Relaxed structures from a DFT study of the coincidence interface of NiAl(110) with Ta-terminated WC-type TaN(0001)

They can include metastable forms and reference structures, such as a clean host or a free molecule. Learned potentials proposed many of the starting structures, and made any amorphous part.

A slab (Al50N60Ni50Ta80), relaxed in r2SCAN with the first 40 atoms held:
240
Lattice="-8.5906 8.0993 0 -5.7271 -12.149 0 0 0 29.874" pbc="T T F"
N -5.011 -9.314 22.432
N -7.159 -7.289 22.432
N -4.295 -6.479 22.432
N -9.307 -5.265 22.432
N -6.443 -4.455 22.432
N -3.579 -3.645 22.432
N -11.454 -3.24 22.432
N -8.591 -2.43 22.432
N -5.727 -1.62 22.432
N -2.864 -0.81 22.432
N -10.738 -0.405 22.432
N 0 0 22.432
N -7.875 0.405 22.432
N -5.011 1.215 22.432
N -2.148 2.025 22.432
N -10.022 2.43 22.432
N -7.159 3.24 22.432
N -4.295 4.05 22.432
N -9.307 5.265 22.432
N -6.443 6.074 22.432
Ta -6.204 -10.529 23.874
Ta -8.352 -8.504 23.874
Ta -5.488 -7.694 23.874
Ta -10.5 -6.479 23.874
Ta -7.636 -5.67 23.874
Ta -4.773 -4.86 23.874
Ta -12.647 -4.455 23.874
Ta -1.909 -4.05 23.874
Ta -9.784 -3.645 23.874
Ta -6.92 -2.835 23.874
Ta -4.057 -2.025 23.874
Ta -11.931 -1.62 23.874
Ta -1.193 -1.215 23.874
Ta -9.068 -0.81 23.874
Ta -6.204 0 23.874
Ta -3.341 0.81 23.874
Ta -11.216 1.215 23.874
Ta -8.352 2.025 23.874
Ta -5.488 2.835 23.874
Ta -7.636 4.86 23.874
Al -6.268 -11.403 6.84
Al -11.947 -3.297 6.809
Al -9.073 -3.282 6.841
Al -11.991 0.755 6.821
Al -9.109 0.767 6.821
Al -9.103 4.816 6.831
Al -6.248 -7.355 6.862
Al -9.089 -7.347 6.868
Al -6.25 -3.278 6.888
Al -3.408 -3.278 6.869
Al -6.226 0.766 6.877
Al -3.385 0.752 6.891
Al -6.233 4.81 6.852
Ni -4.833 -9.389 6.998
Ni -10.489 -5.316 7.002
Ni -7.66 -5.315 7.042
Ni -4.84 -5.317 7.028
Ni -10.522 -1.257 6.976
Ni -1.973 -1.279 7.047
Ni -7.652 -1.246 7.049
Ni -10.574 2.79 6.963
Ni -7.667 2.785 7
Ni -7.66 6.834 7.003
Ni -7.69 -9.373 7.073
Ni -4.831 -1.264 7.099
Ni -4.783 2.791 7.062
Al -9.151 2.796 8.849
Al -6.227 -9.366 8.944
Al -11.924 -5.332 8.886
Al -9.091 -5.323 8.944
Al -3.396 -5.296 8.898
Ni -13.369 -3.301 8.916
Ni -10.521 -3.276 8.938
Al -11.965 -1.264 8.867
Al -9.118 -1.259 8.912
Ni -10.554 0.749 8.948
Al -6.257 2.777 8.924
Al -9.085 6.833 8.911
Ni -10.52 -7.369 8.987
Ni -7.666 -7.351 9.012
Ni -4.804 -7.338 8.981
Al -6.242 -5.308 8.965
Ni -7.69 -3.293 9.041
Ni -4.824 -3.274 9.029
Ni -1.938 -3.258 8.964
Al -6.269 -1.261 9.009
Al -3.372 -1.246 8.985
Ni -7.714 0.764 8.972
Ni -4.83 0.763 9.044
Ni -1.926 0.752 9.005
Al -3.38 2.766 9.009
Ni -7.687 4.807 8.979
Ni -10.58 2.842 10.81
Ni -7.773 2.778 10.803
Ni -4.749 -9.346 10.882
Ni -10.503 -5.383 10.924
Al -11.951 -3.293 10.929
Ni -10.578 -1.256 10.866
Ni -7.59 6.829 10.855
Al -6.158 -11.351 10.951
Ni -7.608 -9.348 11.01
Al -9.123 -7.4 11.037
Al -6.186 -7.312 11.011
Ni -7.677 -5.371 10.972
Ni -4.776 -5.221 10.973
Al -9.166 -3.279 11.023
Al -3.306 -3.226 11.013
Ni -4.784 -1.269 11.009
Ni -7.79 -1.247 10.958
Ni -1.838 -1.218 10.957
Al -6.344 0.719 11.019
Al -11.974 0.794 10.992
Al -9.163 0.841 11.011
Al -3.368 0.787 11.013
Ni -4.943 2.735 11.01
Al -6.272 4.773 10.999
Al -6.303 -3.27 11.075
Al -9.069 4.763 11.099
Al -6.106 -9.169 12.947
Al -11.807 -5.374 12.913
Al -6.826 2.757 12.937
Al -8.759 6.899 12.904
Al -6.175 -5.314 12.997
Al -3.248 -5.34 12.97
Al -9.07 -5.107 12.986
Ni -4.63 -3.297 13.043
Ni -13.333 -3.118 12.961
Al -6.199 -1.373 12.971
Al -3.256 -1.006 12.968
Al -10.436 -0.36 13.031
Ni -1.647 0.838 13.029
Ni -9.403 2.641 13.042
Al -3.423 2.59 12.966
Ni -4.871 4.516 13.043
Ni -7.706 -7.247 13.059
Ni -1.841 -2.962 13.055
Ni -10.887 -2.934 13.077
Ni -7.906 0.403 13.124
Ni -5.128 0.872 13.091
Ni -8.517 -2.235 13.184
Ta -7.63 4.866 15.114
Ta -5.507 -7.652 15.218
Ta -10.489 -6.43 15.243
Ta -12.675 -4.412 15.236
Ta -9.762 -3.628 15.248
Ta -6.909 -2.865 15.215
Ta -11.95 -1.602 15.17
Ta -3.356 0.794 15.238
Ta -11.213 1.208 15.233
Ta -8.318 2.02 15.239
Ta -5.439 2.853 15.237
Ta -10.51 4.019 15.227
Ta -6.199 -10.557 15.256
Ta -8.329 -8.476 15.263
Ta -7.641 -5.662 15.304
Ta -4.792 -4.857 15.291
Ta -4.131 -2.042 15.276
Ta -1.318 -1.218 15.262
Ta -9.036 -0.817 15.272
Ta -6.21 0.029 15.288
N -5.021 -9.302 16.674
N -10.008 -8.08 16.697
N -7.142 -7.29 16.715
N -4.285 -6.48 16.708
N -9.304 -5.254 16.729
N -6.439 -4.461 16.736
N -3.58 -3.648 16.715
N -11.456 -3.219 16.676
N -8.578 -2.434 16.711
N -5.748 -1.625 16.726
N -2.894 -0.806 16.724
N -10.738 -0.413 16.689
N -0.02 -0.006 16.695
N -7.872 0.407 16.726
N -5.003 1.223 16.711
N -2.147 2.025 16.699
N -10.008 2.421 16.693
N -7.144 3.257 16.664
N -9.314 5.254 16.662
N -6.454 6.075 16.661
Ta -6.208 -10.527 18.12
Ta -8.35 -8.5 18.128
Ta -5.481 -7.695 18.119
Ta -10.504 -6.472 18.121
Ta -7.636 -5.666 18.145
Ta -4.768 -4.86 18.139
Ta -12.654 -4.453 18.109
Ta -9.79 -3.639 18.127
Ta -6.923 -2.833 18.131
Ta -4.062 -2.025 18.136
Ta -11.935 -1.616 18.101
Ta -1.198 -1.217 18.119
Ta -9.071 -0.808 18.13
Ta -6.207 0.006 18.139
Ta -3.345 0.817 18.129
Ta -11.211 1.212 18.115
Ta -8.35 2.032 18.12
Ta -5.488 2.848 18.116
Ta -10.494 4.049 18.117
Ta -7.638 4.865 18.082
N -7.875 -10.122 19.566
N -5.01 -9.314 19.558
N -10.024 -8.094 19.564
N -7.155 -7.29 19.57
N -4.291 -6.482 19.567
N -9.311 -5.262 19.571
N -6.443 -4.453 19.576
N -3.576 -3.645 19.57
N -11.461 -3.236 19.556
N -8.592 -2.429 19.57
N -5.73 -1.619 19.575
N -2.865 -0.808 19.568
N -10.742 -0.405 19.561
N -0.002 -0.001 19.559
N -7.876 0.409 19.57
N -5.012 1.223 19.568
N -10.021 2.43 19.561
N -7.159 3.25 19.553
N -9.301 5.264 19.553
N -6.449 6.076 19.552
Ta -6.206 -10.527 21.009
Ta -8.354 -8.501 21.013
Ta -5.489 -7.693 21.011
Ta -10.504 -6.476 21.01
Ta -7.639 -5.667 21.017
Ta -4.773 -4.858 21.016
Ta -12.651 -4.453 21.005
Ta -1.909 -4.048 21.008
Ta -9.788 -3.642 21.012
Ta -6.923 -2.832 21.016
Ta -4.058 -2.023 21.016
Ta -11.934 -1.618 21.006
Ta -1.195 -1.214 21.009
Ta -9.071 -0.807 21.013
Ta -6.207 0.004 21.016
Ta -3.343 0.813 21.013
Ta -11.216 1.216 21.009
Ta -8.353 2.029 21.009
Ta -5.491 2.84 21.009
Ta -7.638 4.863 21.002

A slab (Al51N60Ni51Ta80), relaxed in r2SCAN with the first 40 atoms held:
242
Lattice="-8.5906 8.0993 0 -5.7271 -12.149 0 0 0 29.874" pbc="T T F"
N -5.011 -9.314 22.432
N -7.159 -7.289 22.432
N -4.295 -6.479 22.432
N -9.307 -5.265 22.432
N -6.443 -4.455 22.432
N -3.579 -3.645 22.432
N -11.454 -3.24 22.432
N -8.591 -2.43 22.432
N -5.727 -1.62 22.432
N -2.864 -0.81 22.432
N -10.738 -0.405 22.432
N 0 0 22.432
N -7.875 0.405 22.432
N -5.011 1.215 22.432
N -2.148 2.025 22.432
N -10.022 2.43 22.432
N -7.159 3.24 22.432
N -4.295 4.05 22.432
N -9.307 5.265 22.432
N -6.443 6.074 22.432
Ta -6.204 -10.529 23.874
Ta -8.352 -8.504 23.874
Ta -5.488 -7.694 23.874
Ta -10.5 -6.479 23.874
Ta -7.636 -5.67 23.874
Ta -4.773 -4.86 23.874
Ta -12.647 -4.455 23.874
Ta -1.909 -4.05 23.874
Ta -9.784 -3.645 23.874
Ta -6.92 -2.835 23.874
Ta -4.057 -2.025 23.874
Ta -11.931 -1.62 23.874
Ta -1.193 -1.215 23.874
Ta -9.068 -0.81 23.874
Ta -6.204 0 23.874
Ta -3.341 0.81 23.874
Ta -11.216 1.215 23.874
Ta -8.352 2.025 23.874
Ta -5.488 2.835 23.874
Ta -7.636 4.86 23.874
Al -7.545 -10.356 6.78
Al -7.557 -6.311 6.832
Al -4.675 -6.303 6.799
Al -13.252 -2.256 6.771
Al -10.388 -2.264 6.819
Al -4.709 -2.261 6.822
Al -1.829 -2.254 6.777
Al -10.394 1.802 6.803
Al -4.708 1.798 6.835
Al -7.525 5.838 6.804
Al -10.399 -6.318 6.856
Al -7.543 -2.266 6.865
Ni -11.807 -0.231 6.947
Ni -0.375 -0.237 6.923
Al -7.555 1.797 6.857
Ni -8.994 -8.344 7.02
Ni -6.109 -8.335 6.961
Ni -11.804 -4.283 6.977
Ni -6.122 -4.294 7.046
Ni -3.259 -4.275 6.985
Ni -8.972 -0.232 7.022
Ni -6.132 -0.231 7.038
Ni -3.293 -0.228 6.955
Ni -8.97 3.832 7.002
Ni -8.964 -4.285 7.059
Ni -6.124 3.816 7.056
Al -4.645 -8.334 8.842
Al -13.272 -4.292 8.838
Al -1.82 -0.219 8.804
Ni -6.085 -10.345 8.882
Al -7.521 -8.322 8.886
Ni -6.083 -6.31 8.923
Ni -3.243 -6.286 8.91
Al -10.424 -4.314 8.944
Al -4.658 -4.258 8.934
Ni -11.837 -2.286 8.927
Ni -3.232 -2.252 8.902
Al -10.433 -0.246 8.899
Al -4.677 -0.221 8.921
Ni -3.234 1.807 8.924
Al -10.413 3.818 8.892
Ni -8.979 5.844 8.905
Ni -11.872 -6.319 8.977
Ni -8.961 -6.318 8.994
Al -7.537 -4.275 8.975
Ni -9.006 -2.271 8.983
Ni -6.105 -2.242 9.002
Al -7.565 -0.243 8.954
Ni -9.02 1.774 8.983
Ni -6.125 1.781 8.994
Al -7.571 3.792 8.95
Al -4.678 3.816 8.957
Ni -6.012 -8.3 10.842
Ni -3.152 -0.179 10.849
Ni -0.424 -0.213 10.768
Al -7.481 -10.292 10.914
Al -4.666 -6.269 10.917
Ni -11.951 -4.373 10.924
Ni -3.188 -4.263 10.947
Al -13.288 -2.305 10.944
Al -1.779 -2.255 10.912
Ni -11.856 -0.265 10.903
Ni -9.081 -0.31 10.932
Ni -9.054 3.755 10.934
Ni -8.888 -8.304 10.957
Al -10.433 -6.356 10.972
Al -7.482 -6.259 10.96
Ni -9.017 -4.299 10.991
Ni -6.038 -4.208 10.97
Al -10.473 -2.332 11.004
Al -7.56 -2.245 11.002
Al -4.602 -2.175 10.964
Ni -6.112 -0.188 10.975
Al -10.481 1.764 10.999
Al -7.614 1.75 10.98
Al -4.616 1.81 10.966
Ni -6.133 3.749 10.982
Al -7.623 5.747 10.96
Al -4.578 -8.524 12.914
Al -7.234 -8.284 12.914
Al -13.618 -4.436 12.85
Al -4.558 -3.945 12.922
Al -4.541 -0.255 12.938
Al -1.849 0.004 12.875
Ni -8.759 -6.331 13.022
Ni -6.048 -6.13 12.964
Al -10.556 -4.615 12.956
Al -7.54 -4.191 12.969
Ni -11.895 -2.647 13.02
Ni -2.928 -2.147 12.984
Ni -6.14 -2.016 13.009
Al -10.469 -0.148 12.982
Al -7.698 -0.123 12.955
Ni -5.963 1.681 12.997
Ni -3.157 2.036 13.013
Al -7.541 3.535 12.953
Al -4.624 3.964 12.953
Ni -3.601 -6.222 13.082
Ni -9.07 -2.271 13.056
Ni -9.115 5.401 13.068
Ni -6.462 5.737 13.09
Ni -9.816 2.669 13.166
Ta -6.201 -10.523 15.103
Ta -1.942 -4.02 15.136
Ta -10.497 -6.474 15.242
Ta -4.118 -2.06 15.208
Ta -11.911 -1.566 15.249
Ta -1.165 -1.222 15.204
Ta -3.361 0.805 15.235
Ta -8.336 2.012 15.196
Ta -8.458 -8.494 15.259
Ta -5.517 -7.671 15.258
Ta -7.633 -5.712 15.269
Ta -4.81 -4.928 15.311
Ta -12.567 -4.43 15.257
Ta -9.739 -3.604 15.273
Ta -6.949 -2.839 15.268
Ta -9.063 -0.796 15.306
Ta -6.217 -0.005 15.251
Ta -11.185 1.23 15.273
Ta -5.551 2.846 15.254
Ta -7.645 4.904 15.274
N -14.304 -4.03 16.648
N -5.014 -9.319 16.673
N -7.176 -7.304 16.717
N -4.282 -6.495 16.73
N -12.16 -6.066 16.709
N -9.301 -5.261 16.714
N -6.459 -4.462 16.729
N -3.595 -3.65 16.685
N -11.431 -3.214 16.707
N -8.587 -2.421 16.742
N -5.74 -1.628 16.707
N -2.872 -0.823 16.665
N -10.725 -0.394 16.738
N -7.866 0.405 16.722
N -5.018 1.216 16.695
N -2.153 2.017 16.657
N -10.011 2.445 16.679
N -7.178 3.246 16.709
N -4.321 4.061 16.719
N -9.322 5.266 16.674
Ta -6.206 -10.53 18.081
Ta -8.358 -8.51 18.122
Ta -5.493 -7.703 18.127
Ta -10.506 -6.472 18.131
Ta -7.642 -5.673 18.139
Ta -4.775 -4.861 18.137
Ta -12.649 -4.443 18.117
Ta -1.914 -4.044 18.096
Ta -9.783 -3.639 18.139
Ta -6.92 -2.835 18.141
Ta -4.058 -2.026 18.109
Ta -11.933 -1.614 18.128
Ta -1.199 -1.209 18.096
Ta -9.066 -0.802 18.149
Ta -6.204 0.004 18.127
Ta -3.341 0.806 18.109
Ta -11.214 1.221 18.136
Ta -8.355 2.034 18.118
Ta -5.497 2.839 18.127
Ta -7.645 4.868 18.126
N -0.005 0.005 19.547
N -5.018 -9.319 19.558
N -7.163 -7.296 19.569
N -4.298 -6.482 19.573
N -12.175 -6.068 19.566
N -9.31 -5.264 19.574
N -6.444 -4.456 19.577
N -3.578 -3.642 19.56
N -11.457 -3.236 19.569
N -8.589 -2.428 19.58
N -5.724 -1.618 19.567
N -2.863 -0.81 19.552
N -10.741 -0.402 19.577
N -7.873 0.412 19.572
N -5.01 1.216 19.563
N -2.145 2.02 19.552
N -10.022 2.439 19.56
N -7.164 3.244 19.566
N -4.3 4.05 19.567
N -9.314 5.27 19.553
Ta -6.208 -10.529 21.001
Ta -8.355 -8.505 21.01
Ta -5.492 -7.695 21.012
Ta -10.504 -6.477 21.014
Ta -7.639 -5.669 21.017
Ta -4.774 -4.858 21.015
Ta -12.652 -4.451 21.009
Ta -1.911 -4.045 21.005
Ta -9.787 -3.642 21.018
Ta -6.921 -2.832 21.018
Ta -4.057 -2.022 21.007
Ta -11.936 -1.617 21.013
Ta -1.196 -1.212 21.002
Ta -9.07 -0.806 21.02
Ta -6.205 0.003 21.013
Ta -3.342 0.811 21.005
Ta -11.218 1.219 21.015
Ta -8.355 2.03 21.011
Ta -5.491 2.837 21.012
Ta -7.641 4.864 21.01

A slab (Al53N60Ni53Ta80), relaxed in r2SCAN with the first 40 atoms held:
246
Lattice="-8.5906 8.0993 0 -5.7271 -12.149 0 0 0 29.874" pbc="T T F"
N -5.011 -9.314 22.432
N -7.159 -7.289 22.432
N -4.295 -6.479 22.432
N -9.307 -5.265 22.432
N -6.443 -4.455 22.432
N -3.579 -3.645 22.432
N -11.454 -3.24 22.432
N -8.591 -2.43 22.432
N -5.727 -1.62 22.432
N -2.864 -0.81 22.432
N -10.738 -0.405 22.432
N 0 0 22.432
N -7.875 0.405 22.432
N -5.011 1.215 22.432
N -2.148 2.025 22.432
N -10.022 2.43 22.432
N -7.159 3.24 22.432
N -4.295 4.05 22.432
N -9.307 5.265 22.432
N -6.443 6.074 22.432
Ta -6.204 -10.529 23.874
Ta -8.352 -8.504 23.874
Ta -5.488 -7.694 23.874
Ta -10.5 -6.479 23.874
Ta -7.636 -5.67 23.874
Ta -4.773 -4.86 23.874
Ta -12.647 -4.455 23.874
Ta -1.909 -4.05 23.874
Ta -9.784 -3.645 23.874
Ta -6.92 -2.835 23.874
Ta -4.057 -2.025 23.874
Ta -11.931 -1.62 23.874
Ta -1.193 -1.215 23.874
Ta -9.068 -0.81 23.874
Ta -6.204 0 23.874
Ta -3.341 0.81 23.874
Ta -11.216 1.215 23.874
Ta -8.352 2.025 23.874
Ta -5.488 2.835 23.874
Ta -7.636 4.86 23.874
Al -10.286 -6.51 6.632
Al -1.75 -2.454 6.597
Al -10.329 -2.426 6.648
Al -4.662 -2.417 6.644
Al -7.418 5.621 6.617
Al -7.456 -6.509 6.666
Al -4.625 -6.503 6.679
Al -13.212 -2.451 6.656
Al -7.493 -2.399 6.666
Al -10.397 1.607 6.654
Al -7.49 1.606 6.656
Al -4.56 1.584 6.655
Al -1.721 1.583 6.653
Ni -11.75 -4.472 6.773
Ni -8.835 -4.458 6.78
Ni -6.072 -4.455 6.826
Ni -3.255 -4.457 6.778
Ni -0.299 -0.452 6.801
Ni -3.164 -0.443 6.845
Ni -8.916 3.631 6.785
Ni -5.937 3.607 6.824
Ni -8.864 -8.536 6.891
Ni -6.048 -8.528 6.886
Ni -11.792 -0.431 6.887
Ni -8.966 -0.395 6.905
Ni -6.066 -0.4 6.87
Al -10.27 -4.48 8.627
Al -10.39 3.631 8.64
Al -7.406 3.611 8.646
Al -13.183 -4.516 8.687
Al -4.64 -4.431 8.733
Ni -3.179 -2.426 8.708
Al -1.716 -0.43 8.736
Ni -6.013 1.599 8.736
Ni -8.877 5.63 8.706
Ni -6.031 -10.579 8.81
Al -7.443 -8.535 8.82
Al -4.633 -8.523 8.797
Ni -11.698 -6.509 8.762
Ni -8.87 -6.512 8.796
Ni -6.038 -6.476 8.819
Al -7.475 -4.436 8.757
Ni -11.764 -2.461 8.755
Ni -8.934 -2.417 8.826
Ni -6.095 -2.42 8.832
Al -10.413 -0.401 8.834
Al -7.511 -0.403 8.789
Al -4.627 -0.41 8.752
Ni -8.978 1.596 8.753
Ni -3.114 1.593 8.802
Al -4.551 3.617 8.815
Ni -3.25 -6.456 8.864
Ni -11.621 -4.471 10.535
Ni -8.889 3.541 10.467
Ni -8.952 -4.448 10.729
Ni -3.14 -4.351 10.692
Al -4.566 -2.355 10.706
Al -1.715 -2.389 10.693
Ni -0.26 -0.528 10.736
Ni -3.191 -0.374 10.733
Al -7.491 1.613 10.694
Al -4.635 1.6 10.709
Al -7.485 5.466 10.737
Ni -6.022 -8.543 10.832
Al -10.334 -6.567 10.842
Al -7.462 -6.35 10.792
Ni -6.014 -4.352 10.768
Al -13.182 -2.599 10.774
Al -10.37 -2.429 10.843
Ni -8.994 -0.415 10.823
Ni -6.122 -0.372 10.844
Ni -6.032 3.556 10.824
Ni -8.709 -8.514 10.941
Al -4.672 -6.437 10.904
Al -7.514 -2.385 10.886
Ni -11.959 -0.478 10.862
Al -10.427 1.601 10.863
Al -1.667 1.551 10.896
Al -12.821 -4.865 12.42
Al -9.788 3.951 12.509
Ni -3.541 1.498 12.726
Al -10.355 -4.676 12.802
Ni -2.964 -2.611 12.848
Al -1.992 -0.359 12.817
Ni -8.909 -6.438 12.892
Al -7.745 -4.224 12.867
Al -4.611 -0.602 12.853
Al -10.666 -0.505 12.904
Al -8.044 0.295 12.936
Ni -5.962 1.445 12.903
Al -7.358 3.322 12.882
Al -4.42 3.667 12.864
Al -4.937 -9.345 12.961
Al -6.928 -7.592 12.96
Ni -5.836 -5.58 13.023
Al -3.407 -5.095 13.003
Al -5.247 -3.319 13.042
Ni -11.689 -2.797 12.956
Ni -9.106 -2.285 13.012
Ni -6.732 -1.584 13.145
Ni -6.126 5.331 13.082
Ni -8.851 5.946 13.11
Ni -5.676 -11.584 13.203
Ni -7.29 -9.764 13.23
Ni -4.015 -7.273 13.189
Ni -9.896 1.771 13.28
Ta -8.391 -8.482 15.225
Ta -10.462 -6.499 15.2
Ta -7.636 -5.752 15.236
Ta -12.614 -4.447 15.162
Ta -9.783 -3.608 15.228
Ta -4.053 -2.01 15.225
Ta -11.934 -1.587 15.244
Ta -9.076 -0.782 15.248
Ta -6.24 0.02 15.223
Ta -3.346 0.817 15.184
Ta -8.313 2.026 15.24
Ta -5.54 2.851 15.21
Ta -10.475 4.077 15.192
Ta -7.615 4.867 15.242
Ta -6.204 -10.501 15.323
Ta -5.502 -7.728 15.281
Ta -4.788 -4.92 15.299
Ta -6.979 -2.861 15.257
Ta -1.181 -1.198 15.269
Ta -11.211 1.201 15.3
N -7.175 -7.303 16.722
N -4.293 -6.492 16.74
N -12.161 -6.074 16.667
N -9.302 -5.264 16.681
N -6.445 -4.472 16.705
N -14.308 -4.052 16.703
N -3.574 -3.643 16.677
N -11.453 -3.233 16.68
N -8.591 -2.424 16.702
N -5.742 -1.626 16.674
N -2.872 -0.807 16.687
N -10.734 -0.394 16.732
N -7.863 0.414 16.707
N -5.015 1.216 16.675
N -2.169 2.023 16.707
N -10.013 2.439 16.696
N -7.159 3.257 16.709
N -4.309 4.053 16.691
N -9.303 5.27 16.689
N -5.009 -9.316 16.751
Ta -6.209 -10.532 18.146
Ta -8.364 -8.508 18.122
Ta -5.495 -7.696 18.146
Ta -10.504 -6.472 18.107
Ta -7.643 -5.668 18.124
Ta -4.772 -4.857 18.137
Ta -12.645 -4.452 18.102
Ta -1.908 -4.043 18.112
Ta -9.785 -3.644 18.114
Ta -6.92 -2.837 18.124
Ta -4.06 -2.024 18.112
Ta -11.929 -1.619 18.132
Ta -1.197 -1.213 18.124
Ta -9.066 -0.805 18.128
Ta -6.202 0.002 18.114
Ta -3.348 0.809 18.11
Ta -11.213 1.222 18.146
Ta -8.349 2.035 18.125
Ta -5.49 2.838 18.11
Ta -7.637 4.868 18.117
N -5.01 -9.315 19.58
N -7.165 -7.29 19.57
N -4.297 -6.479 19.578
N -12.17 -6.069 19.555
N -9.31 -5.263 19.56
N -6.446 -4.455 19.567
N -3.578 -3.641 19.562
N -11.454 -3.241 19.561
N -8.591 -2.429 19.564
N -5.726 -1.619 19.559
N -2.868 -0.809 19.56
N -10.735 -0.406 19.574
N -7.873 0.407 19.565
N -5.013 1.217 19.557
N -2.157 2.023 19.567
N -10.02 2.438 19.567
N -7.157 3.244 19.563
N -4.301 4.051 19.558
N -9.308 5.265 19.561
N -8.588 8.096 19.567
Ta -6.208 -10.529 21.016
Ta -8.357 -8.503 21.012
Ta -5.492 -7.693 21.019
Ta -10.503 -6.477 21.006
Ta -7.64 -5.668 21.012
Ta -4.775 -4.856 21.015
Ta -12.649 -4.453 21.007
Ta -1.91 -4.046 21.01
Ta -9.786 -3.643 21.009
Ta -6.922 -2.832 21.011
Ta -4.059 -2.022 21.008
Ta -11.933 -1.619 21.015
Ta -1.196 -1.213 21.01
Ta -9.068 -0.808 21.013
Ta -6.206 0.003 21.008
Ta -3.345 0.812 21.008
Ta -11.216 1.218 21.017
Ta -8.353 2.028 21.011
Ta -5.491 2.837 21.008
Ta -7.638 4.863 21.008
